Relaxed structures: Im-3m Ta(110) on I-4 InPS4(100)

14 cells of Ta(110) on 2 of InPS4(100), with [3-35] along [011]; the film is strained by −0.7% and −4.2% in the plane and +2.6% along its normal. The learned potential PET-MAD placed the film on the substrate, for up to three pairs of terminations. DFT then relaxed up to 6 Å on each side of the interface, with the rest of the substrate held and the rest of the film rigid, and the same atoms of each slab alone.

The interface (In14P14S56Ta70), relaxed in r2SCAN+rVV10:
154
Lattice="5.6373 9.0581 0 -5.6373 9.0581 0 0 0 44.8" pbc="T T F"
S -1.844 7.943 7.158
S 3.793 7.943 7.158
S 1.341 5.667 7.312
S 1.341 14.725 7.312
P -3.051 6.724 8.315
P 2.586 6.724 8.315
In -0.456 8.206 9.16
In -0.456 17.264 9.16
S -1.564 5.721 9.471
S -1.564 14.779 9.471
S -3.822 7.907 9.869
S 1.815 7.907 9.869
S 1.068 3.353 9.973
S 1.068 12.412 9.973
S -1.405 10.263 10.232
S 4.233 10.263 10.232
P -0.011 2.244 11.313
In -2.82 4.534 11.315
In 2.818 4.534 11.315
P -0.01 11.303 11.313
S -4.306 10.203 12.388
S 1.331 10.203 12.388
S -1.091 3.345 12.668
S -1.091 12.403 12.668
S -1.728 7.874 12.79
S 3.909 7.874 12.79
S 1.47 5.713 13.048
S 1.47 14.771 13.048
In 0 0 14.138
P -2.819 6.794 14.138
P 2.819 6.794 14.138
In 0 9.058 14.138
S -1.47 5.713 15.229
S -1.47 14.771 15.229
S -3.909 7.874 15.487
S 1.728 7.874 15.487
S 1.091 3.345 15.608
S 1.091 12.403 15.608
S -1.349 10.242 15.866
S 4.289 10.242 15.866
P 0 2.264 16.957
In -2.819 4.529 16.957
In 2.819 4.529 16.957
P 0 11.323 16.957
S -4.289 10.242 18.048
S 1.349 10.242 18.048
S -1.091 3.345 18.306
S -1.091 12.403 18.306
S -1.728 7.874 18.427
S 3.909 7.874 18.427
S 1.47 5.713 18.685
S 1.47 14.771 18.685
In 0 0 19.776
P -2.819 6.794 19.776
P 2.819 6.794 19.776
In 0 9.058 19.776
S -1.47 5.713 20.866
S -1.47 14.771 20.866
S -3.917 7.864 21.143
S 1.718 7.874 21.145
S -1.407 10.499 21.233
S 1.202 12.578 21.302
S 4.289 10.333 21.4
S 1.03 3.563 21.479
P -0.033 11.407 22.438
P -0.027 2.237 22.625
In -2.818 4.742 22.788
In 2.69 4.942 22.799
S 0.974 10.128 23.636
S -4.443 10.062 23.705
S -1.13 12.543 23.784
S -1.276 3.097 24.015
S 2.364 6.85 24.377
S -2.591 6.558 24.47
In -0.461 10.746 25.678
In -0.115 1.309 25.811
S 0.939 13.009 26.337
P 2.647 6.614 26.417
S 2.603 9.974 26.37
S -2.699 12.394 26.428
S 0.25 16.43 26.368
S 0.111 4.538 26.527
P -2.55 5.986 26.461
S -0.207 8.038 26.521
Ta 1.958 8.275 28.121
Ta 1.601 11.446 28.127
Ta 1.164 14.731 28.134
Ta -1.996 4.282 28.153
Ta 2.346 4.971 28.163
Ta -0.057 6.292 28.218
Ta -2.44 7.68 28.203
Ta -4.858 8.865 28.22
Ta -2.841 10.779 28.213
Ta -0.835 12.785 28.154
Ta -1.27 15.979 28.215
Ta 0.413 2.943 28.289
Ta -0.459 9.613 28.329
Ta 4.043 10.156 28.325
Ta 1.371 13.089 30.547
Ta 0.571 1.409 30.627
Ta 0.149 4.67 30.599
Ta -2.27 5.962 30.564
Ta 2.17 6.613 30.588
Ta -0.246 7.904 30.623
Ta 4.184 8.53 30.639
Ta -2.648 9.204 30.615
Ta 1.779 9.845 30.58
Ta -0.634 11.174 30.636
Ta 3.782 11.793 30.617
Ta -3.063 12.438 30.576
Ta -1.042 14.372 30.602
Ta 0.969 16.306 30.574
Ta 0.354 3.053 32.995
Ta -2.061 4.347 32.995
Ta 2.368 4.994 32.995
Ta -0.048 6.288 32.995
Ta -2.464 7.582 32.995
Ta 1.965 8.229 32.995
Ta -4.88 8.876 32.995
Ta -0.451 9.523 32.995
Ta 3.978 10.17 32.995
Ta -2.867 10.817 32.995
Ta 1.562 11.464 32.995
Ta -0.854 12.758 32.995
Ta 1.16 14.699 32.995
Ta -1.256 15.993 32.995
Ta 0.555 1.435 35.406
Ta 0.152 4.67 35.406
Ta -2.264 5.964 35.406
Ta 2.166 6.611 35.406
Ta -0.25 7.905 35.406
Ta 4.179 8.552 35.406
Ta -2.666 9.199 35.406
Ta 1.763 9.846 35.406
Ta -0.653 11.14 35.406
Ta 3.776 11.787 35.406
Ta -3.069 12.434 35.406
Ta 1.36 13.081 35.406
Ta -1.056 14.375 35.406
Ta 0.958 16.316 35.406
Ta 0.352 3.053 37.675
Ta -2.064 4.347 37.675
Ta 2.365 4.994 37.675
Ta -0.051 6.288 37.675
Ta -2.466 7.582 37.675
Ta 1.963 8.229 37.675
Ta -4.883 8.876 37.675
Ta -0.453 9.523 37.675
Ta 3.976 10.17 37.675
Ta -2.869 10.817 37.675
Ta 1.56 11.464 37.675
Ta -0.856 12.758 37.675
Ta 1.157 14.699 37.675
Ta -1.259 15.993 37.675

The strained slab of Im-3m Ta(110) alone (Ta70), relaxed in r2SCAN+rVV10:
70
Lattice="5.6373 9.0581 0 -5.6373 9.0581 0 0 0 22.4" pbc="T T F"
Ta -0.022 3.08 6.482
Ta -2.437 4.374 6.482
Ta 1.992 5.021 6.482
Ta -0.424 6.316 6.482
Ta 4.005 6.962 6.482
Ta -2.84 7.609 6.482
Ta 1.589 8.256 6.482
Ta -5.256 8.903 6.482
Ta -0.827 9.55 6.482
Ta 3.602 10.197 6.482
Ta -3.243 10.845 6.482
Ta 1.186 11.492 6.482
Ta -1.229 12.785 6.482
Ta 0.784 14.726 6.482
Ta 0.18 1.462 8.803
Ta -0.223 4.698 8.803
Ta -2.639 5.992 8.803
Ta 1.79 6.639 8.803
Ta -0.626 7.933 8.803
Ta 3.804 8.579 8.803
Ta -3.042 9.227 8.803
Ta 1.388 9.874 8.803
Ta -1.028 11.168 8.803
Ta 3.401 11.815 8.803
Ta -3.444 12.462 8.803
Ta 0.985 13.109 8.803
Ta -1.431 14.403 8.803
Ta 0.582 16.344 8.803
Ta -0.024 3.079 11.202
Ta -2.44 4.373 11.202
Ta 1.989 5.021 11.202
Ta -0.426 6.314 11.202
Ta 4.003 6.962 11.202
Ta -2.842 7.609 11.202
Ta 1.587 8.255 11.202
Ta -5.258 8.902 11.202
Ta -0.829 9.55 11.202
Ta 3.6 10.197 11.202
Ta -3.245 10.844 11.202
Ta 1.184 11.491 11.202
Ta -1.232 12.785 11.202
Ta 0.782 14.726 11.202
Ta 0.177 1.462 13.613
Ta -0.226 4.697 13.613
Ta -2.642 5.991 13.613
Ta 1.787 6.638 13.613
Ta -0.629 7.932 13.613
Ta 3.801 8.579 13.613
Ta -3.045 9.226 13.613
Ta 1.385 9.873 13.613
Ta -1.031 11.167 13.613
Ta 3.398 11.814 13.613
Ta -3.447 12.461 13.613
Ta 0.982 13.108 13.613
Ta -1.434 14.402 13.613
Ta 0.579 16.343 13.613
Ta -0.026 3.079 15.881
Ta -2.442 4.373 15.881
Ta 1.987 5.021 15.881
Ta -0.429 6.314 15.881
Ta 4 6.962 15.881
Ta -2.845 7.609 15.881
Ta 1.585 8.255 15.881
Ta -5.261 8.902 15.881
Ta -0.831 9.55 15.881
Ta 3.598 10.197 15.881
Ta -3.248 10.844 15.881
Ta 1.182 11.491 15.881
Ta -1.234 12.785 15.881
Ta 0.779 14.726 15.881
